Relaxed surfaces of Ba3Ir2O9 (R-3c)

Miller indices refer to the conventional cell with roughly a = 10.2 Å, c = 14.3 Å. A slab's termination, or an adsorbate's site, needn't be the most stable one. Unless it was free, the lattice is the bulk crystal's, which may come from another functional.

A (01-12) slab with OH added as an adsorbate (12 Ba, 1 H, 8 Ir and 37 O atoms, net moment 1 μB), relaxed in r2SCAN with the first 28 atoms held:
58
Lattice="7.4478 0 0 0 10.0419 0 0 0 26.5961" pbc="T T F"
O 5.526 1.033 6.7
O 1.802 3.988 6.7
O 2.97 6.572 7.519
O 6.694 8.491 7.519
Ba 2.961 1.664 7.663
Ba 6.684 3.357 7.663
Ir 6.086 0.043 8.149
Ir 2.362 4.978 8.149
O 0.338 0.869 8.311
O 4.062 4.152 8.311
O 0.481 5.698 8.517
O 4.205 9.365 8.517
O 5.23 1.524 9.347
O 1.506 3.497 9.347
Ba 5.173 6.753 9.312
Ba 1.449 8.31 9.312
O 2.513 5.758 10.07
O 6.237 9.304 10.07
O 2.705 0.832 10.235
O 6.429 4.189 10.235
Ir 4.37 0.011 10.413
Ir 0.646 5.01 10.413
Ba 0.096 1.666 11.146
Ba 3.82 3.354 11.146
O 0.075 6.66 11.061
O 3.799 8.403 11.061
O 4.948 0.795 11.998
O 1.224 4.226 11.998
O 4.894 5.82 12.091
O 1.133 9.247 12.11
Ba 2.265 6.688 12.944
O 5.998 3.361 12.988
Ba 6.011 8.358 12.976
O 2.29 1.623 13.06
Ir 5.477 5.012 13.657
Ir 1.7 10.024 13.704
O 7.139 5.801 13.859
O 3.374 9.203 13.881
O 7.271 0.706 14.046
O 3.579 4.341 14.01
Ba 4.639 1.676 14.699
O 4.625 6.486 14.749
O 0.85 8.502 14.752
Ba 0.824 3.263 14.997
O 5.564 4.286 15.53
O 1.85 0.654 15.61
O 2.142 6.001 15.749
O 5.715 9.143 15.772
Ir 3.751 5.072 15.929
Ir 7.411 9.942 15.963
O 3.164 3.493 16.485
Ba 3.139 8.436 16.454
O 6.767 1.469 16.61
Ba 6.977 6.511 16.602
O 0.46 4.362 17.337
O 4.267 6.073 17.34
O 0.547 8.975 17.411
H 0.279 3.633 17.937

A (01-12) slab (12 Ba, 8 Ir and 36 O atoms), relaxed in HSE06+D4 with the first 28 atoms held:
56
Lattice="7.4478 0 0 0 10.0419 0 0 0 26.5961" pbc="T T F"
O 5.526 1.033 6.7
O 1.802 3.988 6.7
O 2.97 6.572 7.519
O 6.694 8.491 7.519
Ba 2.961 1.664 7.663
Ba 6.684 3.357 7.663
Ir 6.086 0.043 8.149
Ir 2.362 4.978 8.149
O 0.338 0.869 8.311
O 4.062 4.152 8.311
O 0.481 5.698 8.517
O 4.205 9.365 8.517
O 5.23 1.524 9.347
O 1.506 3.497 9.347
Ba 5.173 6.753 9.312
Ba 1.449 8.31 9.312
O 2.513 5.758 10.07
O 6.237 9.304 10.07
O 2.705 0.832 10.235
O 6.429 4.189 10.235
Ir 4.37 0.011 10.413
Ir 0.646 5.01 10.413
Ba 0.096 1.666 11.146
Ba 3.82 3.354 11.146
O 0.075 6.66 11.061
O 3.799 8.403 11.061
O 4.948 0.795 11.998
O 1.224 4.226 11.998
O 4.859 5.804 12.079
O 1.135 9.259 12.079
Ba 2.268 6.683 12.93
Ba 5.992 8.38 12.93
O 2.27 1.629 13.02
O 5.994 3.392 13.02
Ir 5.435 5.033 13.649
Ir 1.711 10.03 13.649
O 7.077 5.856 13.833
O 3.353 9.207 13.833
O 7.303 0.738 13.983
O 3.579 4.283 13.983
Ba 4.646 1.743 14.744
Ba 0.923 3.278 14.744
O 4.576 6.54 14.699
O 0.852 8.523 14.699
O 1.874 0.668 15.533
O 5.598 4.353 15.533
O 2.036 5.896 15.705
O 5.76 9.167 15.705
Ir 3.723 5.071 15.887
Ir 7.447 9.992 15.887
Ba 6.842 6.691 16.361
Ba 3.118 8.372 16.361
O 6.838 1.521 16.527
O 3.114 3.5 16.527
O 4.27 6.048 17.328
O 0.546 9.015 17.328

A (01-12) slab with OH added as an adsorbate (12 Ba, 1 H, 8 Ir and 37 O atoms, net moment 1 μB), relaxed in HSE06+D4 with the first 28 atoms held:
58
Lattice="7.4478 0 0 0 10.0419 0 0 0 26.5961" pbc="T T F"
O 5.526 1.033 6.7
O 1.802 3.988 6.7
O 2.97 6.572 7.519
O 6.694 8.491 7.519
Ba 2.961 1.664 7.663
Ba 6.684 3.357 7.663
Ir 6.086 0.043 8.149
Ir 2.362 4.978 8.149
O 0.338 0.869 8.311
O 4.062 4.152 8.311
O 0.481 5.698 8.517
O 4.205 9.365 8.517
O 5.23 1.524 9.347
O 1.506 3.497 9.347
Ba 5.173 6.753 9.312
Ba 1.449 8.31 9.312
O 2.513 5.758 10.07
O 6.237 9.304 10.07
O 2.705 0.832 10.235
O 6.429 4.189 10.235
Ir 4.37 0.011 10.413
Ir 0.646 5.01 10.413
Ba 0.096 1.666 11.146
Ba 3.82 3.354 11.146
O 0.075 6.66 11.061
O 3.799 8.403 11.061
O 4.948 0.795 11.998
O 1.224 4.226 11.998
O 4.884 5.813 12.083
O 1.122 9.258 12.094
Ba 2.256 6.684 12.915
Ba 6.015 8.352 12.948
O 5.962 3.364 12.982
O 2.263 1.606 13.055
Ir 5.46 5.008 13.632
Ir 1.683 10.02 13.675
O 7.101 5.794 13.844
O 3.335 9.197 13.855
O 7.263 0.699 14.006
O 3.569 4.357 13.982
Ba 4.644 1.655 14.64
O 4.599 6.471 14.714
O 0.838 8.494 14.699
Ba 0.79 3.231 15.012
O 5.545 4.285 15.496
O 1.828 0.635 15.571
O 2.155 5.986 15.693
O 5.71 9.127 15.69
Ir 3.746 5.068 15.884
Ir 7.395 9.919 15.902
O 3.178 3.498 16.404
Ba 3.125 8.45 16.381
Ba 6.977 6.503 16.547
O 6.751 1.422 16.57
O 0.441 4.381 17.297
O 4.256 6.053 17.269
O 0.517 8.96 17.343
H 0.194 3.694 17.918

A (01-15) slab (18 Ba, 12 Ir and 54 O atoms), relaxed in r2SCAN with the first 36 atoms held:
84
Lattice="10.0419 0 0 5.0209 15.2295 0 0 0 25.0205" pbc="T T F"
Ba 3.333 7.335 10.946
O 9.215 14.872 10.912
O 14.319 15.081 10.903
O 8.407 7.318 11.01
O 11.677 13.541 11.341
O 5.764 5.778 11.448
O 10.869 5.987 11.439
Ba 6.709 13.524 11.405
Ir 10.042 1.508 11.845
O 3.534 4.553 11.843
Ba 8.396 4.553 11.843
Ir 10.042 7.598 11.84
O 9.235 12.177 11.781
O 4.214 12.158 11.904
O 10.869 3.119 12.247
O 5.764 3.327 12.238
O 6.656 10.794 12.344
Ba 11.729 10.811 12.28
Ba 3.333 1.771 12.74
O 8.407 1.788 12.676
O 9.299 9.255 12.782
O 4.194 9.463 12.774
O 0.807 0.424 13.116
O 5.828 0.405 13.239
Ir 5.021 4.984 13.18
Ba 6.667 8.029 13.178
O 11.529 8.029 13.178
Ir 5.021 11.074 13.175
O 4.194 6.595 13.582
O 9.299 6.804 13.573
Ba 13.375 14.288 13.615
O 8.407 14.271 13.679
O 6.656 5.264 14.011
Ba 11.729 5.247 14.075
O 5.764 12.731 14.117
O 10.869 12.94 14.108
O 4.211 10.981 7.74
O 7.075 9.951 7.76
O 1.06 1.67 7.985
O 8.477 0.369 8.331
Ir 5.456 9.953 8.397
Ba 3.33 0.067 8.512
O 5.833 14.249 8.821
O 10.755 14.194 8.939
Ir 10.074 0.676 9.149
Ba 13.162 13.058 9.144
O 4.032 5.198 9.284
O 8.504 12.828 9.385
Ba 1.737 3.702 9.729
O 6.617 3.808 9.677
O 5.123 8.916 9.765
O 10.948 11.584 9.821
O 4.174 2.527 10.009
Ba 8.74 10.2 9.999
O 9.365 2.337 10.148
Ir 10.068 13.21 10.424
Ir 5.013 4.165 10.454
O 1.516 1.078 10.565
Ba 6.645 1.087 10.601
O 10.927 8.632 10.559
Ba 8.417 11.494 14.426
O 4.136 3.951 14.462
O 13.547 11.504 14.457
Ir 10.049 8.417 14.566
Ir 10.016 14.6 14.599
O 5.699 10.245 14.873
Ba 6.335 2.378 15.002
O 10.889 10.054 15.012
O 4.126 0.999 15.2
O 9.896 3.679 15.219
O 8.445 8.775 15.343
Ba 3.284 8.879 15.292
O 11.576 14.989 15.637
O 11.03 7.383 15.737
Ir 4.988 11.905 15.871
Ba 6.919 14.753 15.881
O 9.329 13.607 16.079
O 14.25 13.562 16.201
Ba 11.736 12.52 16.511
Ir 9.601 2.645 16.597
O 6.586 12.214 16.69
O 3.962 10.911 17.036
O 0.827 1.635 17.241
O 7.992 2.631 17.258

A (01-15) slab (18 Ba, 12 Ir and 54 O atoms), relaxed in r2SCAN with the first 36 atoms held:
84
Lattice="10.0419 0 0 5.0209 15.2295 0 0 0 25.0205" pbc="T T F"
Ba 3.333 7.335 9.707
O 9.215 14.872 9.673
O 14.319 15.081 9.665
O 8.407 7.318 9.771
O 11.677 13.541 10.103
O 5.764 5.778 10.209
O 10.869 5.987 10.2
Ba 6.709 13.524 10.167
O 9.235 12.177 10.543
Ir 10.042 1.508 10.607
O 3.534 4.553 10.604
Ba 8.396 4.553 10.604
Ir 10.042 7.598 10.602
O 4.214 12.158 10.666
O 10.869 3.119 11.008
O 5.764 3.327 10.999
Ba 11.729 10.811 11.042
O 6.656 10.794 11.106
O 8.407 1.788 11.437
Ba 3.333 1.771 11.501
O 9.299 9.255 11.544
O 4.194 9.463 11.535
O 0.807 0.424 11.877
Ir 5.021 4.984 11.941
Ba 6.667 8.029 11.939
O 11.529 8.029 11.939
Ir 5.021 11.074 11.937
O 5.828 0.405 12.001
O 4.194 6.595 12.343
O 9.299 6.804 12.334
O 8.407 14.271 12.44
Ba 13.375 14.288 12.376
Ba 11.729 5.247 12.836
O 6.656 5.264 12.772
O 5.764 12.731 12.879
O 10.869 12.94 12.87
O 4.308 11.204 6.243
O 7.06 9.955 6.572
O 1.059 1.673 6.747
Ir 5.376 10.058 7.003
O 8.475 0.371 7.094
Ba 3.329 0.065 7.272
O 5.833 14.252 7.584
O 10.754 14.197 7.7
Ir 10.074 0.679 7.91
Ba 13.161 13.063 7.891
O 4.035 5.196 8.044
O 8.507 12.829 8.144
O 4.762 9.013 8.26
O 6.62 3.809 8.441
Ba 1.738 3.704 8.489
O 10.948 11.584 8.581
O 4.175 2.526 8.769
Ba 8.737 10.204 8.756
O 9.364 2.338 8.91
Ir 5.014 4.164 9.216
Ir 10.069 13.209 9.185
O 1.515 1.08 9.326
O 10.922 8.632 9.32
Ba 6.646 1.088 9.36
O 4.141 3.95 13.223
Ba 8.417 11.494 13.184
O 13.547 11.502 13.217
Ir 10.049 8.418 13.327
Ir 10.014 14.602 13.358
O 5.699 10.244 13.633
Ba 6.326 2.378 13.788
O 10.888 10.056 13.774
O 4.115 0.998 13.963
O 8.443 8.774 14.102
Ba 3.283 8.878 14.054
O 10.317 3.563 14.29
O 11.577 14.982 14.399
O 11.028 7.386 14.499
Ir 4.989 11.903 14.633
Ba 6.923 14.748 14.654
O 9.33 13.615 14.843
O 14.252 13.56 14.959
Ba 11.734 12.517 15.272
O 6.588 12.211 15.449
Ir 9.691 2.52 15.544
O 3.963 10.909 15.796
O 8.006 2.629 15.967
O 0.709 1.37 16.309

A (01-15) slab with OH added as an adsorbate (18 Ba, 1 H, 12 Ir and 55 O atoms, net moment 1 μB), relaxed in r2SCAN with the first 24 atoms held:
86
Lattice="10.0419 0 0 5.0209 15.2295 0 0 0 25.0205" pbc="T T F"
O 4.308 11.204 6.227
O 7.06 9.955 6.556
O 1.059 1.673 6.731
Ir 5.376 10.058 6.988
O 8.475 0.371 7.078
Ba 3.329 0.065 7.256
O 5.833 14.252 7.568
O 10.754 14.197 7.685
Ir 10.074 0.679 7.895
Ba 13.161 13.063 7.875
O 4.035 5.196 8.028
O 8.507 12.829 8.128
O 4.762 9.013 8.244
O 6.62 3.809 8.425
Ba 1.738 3.704 8.474
O 10.948 11.584 8.565
Ba 8.737 10.204 8.74
O 4.175 2.526 8.754
O 9.364 2.338 8.895
Ir 5.014 4.164 9.2
Ir 10.069 13.209 9.17
O 1.515 1.08 9.31
Ba 6.646 1.088 9.344
O 10.922 8.632 9.305
Ba 3.413 7.257 9.718
O 8.449 7.333 9.742
O 9.195 14.862 9.686
O 14.304 15.147 9.683
O 10.855 5.901 9.948
O 11.659 13.58 10.094
O 4.317 11.957 10.221
Ba 6.797 13.564 10.179
O 5.752 5.756 10.254
Ba 8.279 4.559 10.419
Ir 10.112 7.53 10.536
O 9.313 12.185 10.545
Ir 10.048 1.523 10.642
O 3.533 4.557 10.624
O 6.732 10.544 10.655
O 5.75 3.288 10.922
Ba 11.705 10.83 11.023
O 10.882 3.135 11.102
O 4.264 9.27 11.153
Ba 3.44 1.598 11.405
O 8.434 1.852 11.528
Ir 5.12 10.883 11.517
O 9.415 9.149 11.559
O 11.651 7.887 11.834
O 5.793 0.307 11.949
O 0.796 0.46 11.969
Ir 5.046 4.888 11.955
Ba 6.928 7.85 12.011
Ba 13.326 14.156 12.135
O 9.439 6.681 12.248
O 8.481 14.141 12.386
O 4.311 6.521 12.526
O 5.893 12.493 12.484
Ba 11.742 5.177 12.681
O 6.709 5.064 12.755
O 13.674 11.346 12.841
O 10.965 12.852 12.755
Ba 8.49 11.379 13.083
O 4.198 3.792 13.182
Ir 10.199 8.304 13.282
O 5.81 10.075 13.258
Ir 10.071 14.49 13.337
Ba 6.468 2.296 13.75
O 11.033 9.943 13.716
Ba 3.445 8.709 13.829
O 4.162 0.846 13.965
O 8.61 8.642 14.101
Ir 5.1 11.745 14.237
O 11.659 14.858 14.318
O 11.184 7.269 14.434
Ba 6.928 14.676 14.526
O 14.366 13.402 14.583
O 10.681 3.709 14.69
O 9.424 13.449 14.778
O 6.69 12.075 15.081
Ba 11.871 12.354 15.124
O 4.102 10.786 15.455
O 8.052 2.819 15.77
Ir 9.878 2.755 15.906
O 0.479 1.154 16.139
H 8.474 3.684 17.452
O 9.456 3.654 17.499

A (01-15) slab with OH added as an adsorbate (18 Ba, 1 H, 12 Ir and 55 O atoms, net moment 1 μB), relaxed in r2SCAN with the first 24 atoms held:
86
Lattice="10.0419 0 0 5.0209 15.2295 0 0 0 25.0205" pbc="T T F"
O 4.308 11.204 6.227
O 7.06 9.955 6.556
O 1.059 1.673 6.731
Ir 5.376 10.058 6.988
O 8.475 0.371 7.078
Ba 3.329 0.065 7.256
O 5.833 14.252 7.568
O 10.754 14.197 7.685
Ir 10.074 0.679 7.895
Ba 13.161 13.063 7.875
O 4.035 5.196 8.028
O 8.507 12.829 8.128
O 4.762 9.013 8.244
O 6.62 3.809 8.425
Ba 1.738 3.704 8.474
O 10.948 11.584 8.565
Ba 8.737 10.204 8.74
O 4.175 2.526 8.754
O 9.364 2.338 8.895
Ir 5.014 4.164 9.2
Ir 10.069 13.209 9.17
O 1.515 1.08 9.31
Ba 6.646 1.088 9.344
O 10.922 8.632 9.305
Ba 3.412 7.257 9.716
O 8.447 7.335 9.74
O 9.196 14.862 9.688
O 14.304 15.147 9.683
O 10.852 5.901 9.947
O 11.657 13.58 10.096
O 4.317 11.96 10.224
Ba 6.796 13.564 10.178
O 5.752 5.756 10.256
Ba 8.279 4.557 10.422
Ir 10.109 7.529 10.534
O 9.314 12.186 10.546
Ir 10.049 1.523 10.642
O 3.533 4.559 10.622
O 6.732 10.546 10.659
O 5.75 3.288 10.924
Ba 11.705 10.828 11.023
O 10.882 3.134 11.104
O 4.262 9.274 11.153
Ba 3.44 1.6 11.406
O 8.436 1.851 11.531
Ir 5.12 10.885 11.52
O 9.414 9.149 11.557
O 11.648 7.885 11.833
O 5.794 0.309 11.952
O 0.798 0.458 11.969
Ir 5.044 4.889 11.955
Ba 6.924 7.851 12.009
Ba 13.326 14.155 12.135
O 9.434 6.681 12.247
O 8.487 14.136 12.38
O 4.309 6.524 12.524
O 5.894 12.494 12.488
Ba 11.742 5.177 12.674
O 6.706 5.065 12.759
O 13.673 11.348 12.843
O 10.966 12.848 12.756
Ba 8.491 11.378 13.082
O 4.192 3.796 13.182
Ir 10.197 8.303 13.279
O 5.808 10.075 13.261
Ir 10.071 14.488 13.336
Ba 6.461 2.292 13.749
O 11.032 9.943 13.716
Ba 3.442 8.709 13.828
O 4.159 0.844 13.965
O 8.608 8.644 14.099
Ir 5.099 11.744 14.241
O 11.656 14.855 14.319
O 11.18 7.27 14.434
Ba 6.93 14.669 14.519
O 14.366 13.402 14.588
O 10.669 3.738 14.673
O 9.421 13.446 14.775
O 6.689 12.068 15.086
Ba 11.87 12.353 15.122
O 4.097 10.786 15.457
O 8.075 2.759 15.75
Ir 9.901 2.764 15.894
O 0.574 1.194 16.132
H 8.45 3.65 17.408
O 9.432 3.65 17.482

A (01-15) slab with O added as an adsorbate (18 Ba, 12 Ir and 55 O atoms, net moment 2 μB), relaxed in r2SCAN with the first 24 atoms held:
85
Lattice="10.0419 0 0 5.0209 15.2295 0 0 0 25.0205" pbc="T T F"
O 4.308 11.204 6.227
O 7.06 9.955 6.556
O 1.059 1.673 6.731
Ir 5.376 10.058 6.988
O 8.475 0.371 7.078
Ba 3.329 0.065 7.256
O 5.833 14.252 7.568
O 10.754 14.197 7.685
Ir 10.074 0.679 7.895
Ba 13.161 13.063 7.875
O 4.035 5.196 8.028
O 8.507 12.829 8.128
O 4.762 9.013 8.244
O 6.62 3.809 8.425
Ba 1.738 3.704 8.474
O 10.948 11.584 8.565
Ba 8.737 10.204 8.74
O 4.175 2.526 8.754
O 9.364 2.338 8.895
Ir 5.014 4.164 9.2
Ir 10.069 13.209 9.17
O 1.515 1.08 9.31
Ba 6.646 1.088 9.344
O 10.922 8.632 9.305
Ba 3.396 7.266 9.707
O 8.451 7.359 9.695
O 9.195 14.864 9.686
O 14.305 15.151 9.684
O 10.855 5.9 9.946
O 11.655 13.583 10.097
O 4.314 11.966 10.206
Ba 6.797 13.569 10.168
O 5.747 5.762 10.257
Ba 8.27 4.552 10.436
Ir 10.095 7.518 10.529
O 9.31 12.192 10.547
Ir 10.048 1.525 10.64
O 3.523 4.56 10.612
O 6.724 10.542 10.633
O 5.746 3.292 10.926
Ba 11.703 10.831 11.036
O 10.881 3.141 11.101
O 4.255 9.282 11.142
Ba 3.437 1.589 11.401
O 8.434 1.862 11.527
O 9.407 9.171 11.532
Ir 5.119 10.897 11.503
Ba 6.877 7.859 11.932
O 11.599 7.873 11.882
O 5.799 0.331 11.96
O 0.8 0.465 11.965
Ir 5.027 4.892 11.953
Ba 13.327 14.17 12.143
O 9.374 6.655 12.206
O 8.498 14.15 12.385
O 4.277 6.523 12.507
O 5.9 12.505 12.459
Ba 11.727 5.156 12.619
O 10.97 12.863 12.748
O 6.678 5.063 12.773
O 13.683 11.372 12.834
Ba 8.503 11.411 13.072
O 4.168 3.792 13.17
Ir 10.099 8.348 13.242
O 5.816 10.095 13.24
Ir 10.08 14.496 13.345
Ba 6.423 2.293 13.741
O 11.046 9.963 13.704
Ba 3.473 8.755 13.829
O 4.173 0.861 13.972
O 8.514 8.613 14.05
Ir 5.12 11.774 14.223
O 11.659 14.866 14.325
O 11.097 7.36 14.584
O 14.386 13.427 14.577
Ba 6.946 14.708 14.559
O 10.77 3.933 14.791
O 9.428 13.45 14.776
O 6.714 12.098 15.059
Ba 11.864 12.285 15.105
O 4.136 10.816 15.448
Ir 9.932 2.639 15.601
O 11.552 7.964 15.677
O 8.196 2.691 15.753
O 0.799 1.293 16.235

A (01-15) slab with O added as an adsorbate (18 Ba, 12 Ir and 55 O atoms), relaxed in r2SCAN with the first 24 atoms held:
85
Lattice="10.0419 0 0 5.0209 15.2295 0 0 0 25.0205" pbc="T T F"
O 4.308 11.204 6.227
O 7.06 9.955 6.556
O 1.059 1.673 6.731
Ir 5.376 10.058 6.988
O 8.475 0.371 7.078
Ba 3.329 0.065 7.256
O 5.833 14.252 7.568
O 10.754 14.197 7.685
Ir 10.074 0.679 7.895
Ba 13.161 13.063 7.875
O 4.035 5.196 8.028
O 8.507 12.829 8.128
O 4.762 9.013 8.244
O 6.62 3.809 8.425
Ba 1.738 3.704 8.474
O 10.948 11.584 8.565
Ba 8.737 10.204 8.74
O 4.175 2.526 8.754
O 9.364 2.338 8.895
Ir 5.014 4.164 9.2
Ir 10.069 13.209 9.17
O 1.515 1.08 9.31
Ba 6.646 1.088 9.344
O 10.922 8.632 9.305
Ba 3.415 7.258 9.723
O 8.451 7.335 9.748
O 9.194 14.861 9.691
O 14.304 15.147 9.682
O 10.856 5.901 9.951
O 11.66 13.578 10.093
O 4.321 11.957 10.221
Ba 6.796 13.564 10.172
O 5.755 5.757 10.252
Ba 8.284 4.561 10.413
Ir 10.116 7.529 10.539
O 9.316 12.19 10.549
Ir 10.049 1.524 10.64
O 3.536 4.561 10.629
O 6.738 10.546 10.659
O 5.754 3.289 10.925
Ba 11.708 10.83 11.023
O 10.883 3.137 11.089
O 4.27 9.274 11.161
Ba 3.431 1.608 11.412
O 8.435 1.853 11.529
Ir 5.126 10.888 11.52
O 9.422 9.151 11.562
O 11.656 7.886 11.834
O 5.799 0.322 11.948
O 0.799 0.456 11.962
Ir 5.053 4.894 11.955
Ba 6.935 7.856 12.015
Ba 13.334 14.154 12.127
O 9.444 6.68 12.253
O 8.497 14.145 12.383
O 4.32 6.526 12.529
O 5.9 12.5 12.48
Ba 1.704 5.157 12.694
O 6.718 5.066 12.754
O 13.68 11.356 12.84
O 10.969 12.855 12.76
Ba 8.497 11.389 13.091
O 4.213 3.796 13.185
Ir 10.207 8.303 13.282
O 5.817 10.087 13.265
Ir 10.078 14.496 13.337
Ba 6.468 2.286 13.704
O 11.043 9.943 13.718
Ba 3.451 8.717 13.833
O 4.18 0.862 13.962
O 8.62 8.646 14.103
Ir 5.108 11.762 14.236
O 11.667 14.875 14.315
O 10.891 3.297 14.429
O 11.188 7.262 14.432
Ba 6.934 14.718 14.532
O 14.372 13.42 14.579
O 9.433 13.461 14.779
O 6.696 12.099 15.079
Ba 11.885 12.373 15.128
O 4.107 10.807 15.456
O 8.365 2.714 15.59
Ir 10.093 2.817 15.945
O 0.694 1.193 16.245
O 10.44 3.9 17.243

A (01-15) slab with O added as an adsorbate (18 Ba, 12 Ir and 55 O atoms), relaxed in r2SCAN with the first 24 atoms held:
85
Lattice="10.0419 0 0 5.0209 15.2295 0 0 0 25.0205" pbc="T T F"
O 4.308 11.204 6.227
O 7.06 9.955 6.556
O 1.059 1.673 6.731
Ir 5.376 10.058 6.988
O 8.475 0.371 7.078
Ba 3.329 0.065 7.256
O 5.833 14.252 7.568
O 10.754 14.197 7.685
Ir 10.074 0.679 7.895
Ba 13.161 13.063 7.875
O 4.035 5.196 8.028
O 8.507 12.829 8.128
O 4.762 9.013 8.244
O 6.62 3.809 8.425
Ba 1.738 3.704 8.474
O 10.948 11.584 8.565
Ba 8.737 10.204 8.74
O 4.175 2.526 8.754
O 9.364 2.338 8.895
Ir 5.014 4.164 9.2
Ir 10.069 13.209 9.17
O 1.515 1.08 9.31
Ba 6.646 1.088 9.344
O 10.922 8.632 9.305
Ba 3.415 7.257 9.724
O 8.451 7.335 9.748
O 9.195 14.861 9.689
O 14.304 15.147 9.682
O 10.857 5.901 9.946
O 11.659 13.579 10.094
O 4.318 11.953 10.22
Ba 6.798 13.566 10.175
O 5.754 5.758 10.251
Ba 8.284 4.563 10.412
Ir 10.117 7.527 10.538
O 9.316 12.188 10.548
Ir 10.049 1.524 10.64
O 3.536 4.56 10.629
O 6.737 10.545 10.658
O 5.755 3.289 10.925
Ba 11.708 10.828 11.025
O 10.882 3.137 11.091
O 4.271 9.271 11.163
Ba 3.433 1.607 11.409
O 8.437 1.854 11.531
Ir 5.125 10.887 11.52
O 9.422 9.147 11.564
O 11.657 7.884 11.834
O 5.799 0.321 11.948
O 0.8 0.457 11.962
Ir 5.054 4.894 11.954
Ba 6.935 7.856 12.015
Ba 13.332 14.156 12.126
O 9.445 6.677 12.252
O 8.496 14.146 12.382
O 4.32 6.525 12.53
O 5.897 12.501 12.477
Ba 1.702 5.149 12.698
O 6.72 5.066 12.752
O 13.681 11.353 12.842
O 10.97 12.854 12.762
Ba 8.499 11.391 13.091
O 4.216 3.795 13.185
Ir 10.208 8.299 13.283
O 5.819 10.089 13.265
Ir 10.078 14.497 13.337
Ba 6.472 2.289 13.697
O 11.045 9.938 13.722
Ba 3.452 8.715 13.835
O 4.181 0.863 13.96
O 8.62 8.641 14.104
Ir 5.109 11.765 14.235
O 11.667 14.877 14.314
O 11.189 7.256 14.433
O 10.962 3.259 14.457
Ba 6.929 14.73 14.527
O 14.37 13.421 14.577
O 9.434 13.464 14.78
O 6.698 12.106 15.075
Ba 11.887 12.371 15.127
O 4.112 10.808 15.456
O 8.378 2.778 15.557
Ir 10.1 2.813 15.948
O 0.631 1.163 16.246
O 10.463 3.873 17.261

A (01-15) slab (18 Ba, 12 Ir and 54 O atoms, net moment 2 μB), relaxed in r2SCAN with the first 24 atoms held:
84
Lattice="10.0419 0 0 5.0209 15.2295 0 0 0 25.0205" pbc="T T F"
O 4.308 11.204 6.227
O 7.06 9.955 6.556
O 1.059 1.673 6.731
Ir 5.376 10.058 6.988
O 8.475 0.371 7.078
Ba 3.329 0.065 7.256
O 5.833 14.252 7.568
O 10.754 14.197 7.685
Ir 10.074 0.679 7.895
Ba 13.161 13.063 7.875
O 4.035 5.196 8.028
O 8.507 12.829 8.128
O 4.762 9.013 8.244
O 6.62 3.809 8.425
Ba 1.738 3.704 8.474
O 10.948 11.584 8.565
Ba 8.737 10.204 8.74
O 4.175 2.526 8.754
O 9.364 2.338 8.895
Ir 5.014 4.164 9.2
Ir 10.069 13.209 9.17
O 1.515 1.08 9.31
Ba 6.646 1.088 9.344
O 10.922 8.632 9.305
Ba 3.413 7.257 9.719
O 8.449 7.334 9.743
O 9.194 14.862 9.688
O 14.304 15.147 9.682
O 10.853 5.901 9.945
O 11.657 13.58 10.096
O 4.318 11.958 10.223
Ba 6.796 13.563 10.176
O 5.755 5.756 10.255
Ba 8.282 4.558 10.416
Ir 10.112 7.528 10.535
O 9.315 12.187 10.547
Ir 10.049 1.523 10.642
O 3.536 4.56 10.625
O 6.734 10.544 10.658
O 5.752 3.287 10.924
Ba 11.707 10.828 11.023
O 10.881 3.135 11.105
O 4.264 9.273 11.156
Ba 3.432 1.601 11.406
O 8.435 1.851 11.531
Ir 5.122 10.885 11.52
O 9.417 9.149 11.559
O 11.652 7.886 11.834
O 5.795 0.314 11.951
O 0.801 0.454 11.962
Ir 5.05 4.89 11.955
Ba 6.929 7.852 12.012
Ba 13.333 14.159 12.135
O 9.439 6.68 12.249
O 8.493 14.135 12.378
O 4.317 6.523 12.529
O 5.897 12.495 12.486
Ba 1.705 5.168 12.689
O 6.713 5.059 12.758
O 13.677 11.351 12.843
O 10.969 12.848 12.757
Ba 8.493 11.38 13.085
O 4.203 3.792 13.18
Ir 10.201 8.303 13.28
O 5.811 10.078 13.262
Ir 10.072 14.487 13.334
Ba 6.442 2.28 13.724
O 11.037 9.942 13.717
Ba 3.445 8.71 13.83
O 4.168 0.849 13.959
O 8.613 8.643 14.1
Ir 5.103 11.75 14.24
O 11.657 14.865 14.319
O 11.183 7.269 14.435
Ba 6.934 14.684 14.542
O 14.37 13.408 14.588
O 10.904 3.611 14.705
O 9.426 13.447 14.775
O 6.692 12.075 15.085
Ba 11.878 12.359 15.123
O 4.101 10.792 15.457
Ir 9.92 2.491 15.612
O 8.196 2.687 15.746
O 0.733 1.15 16.335
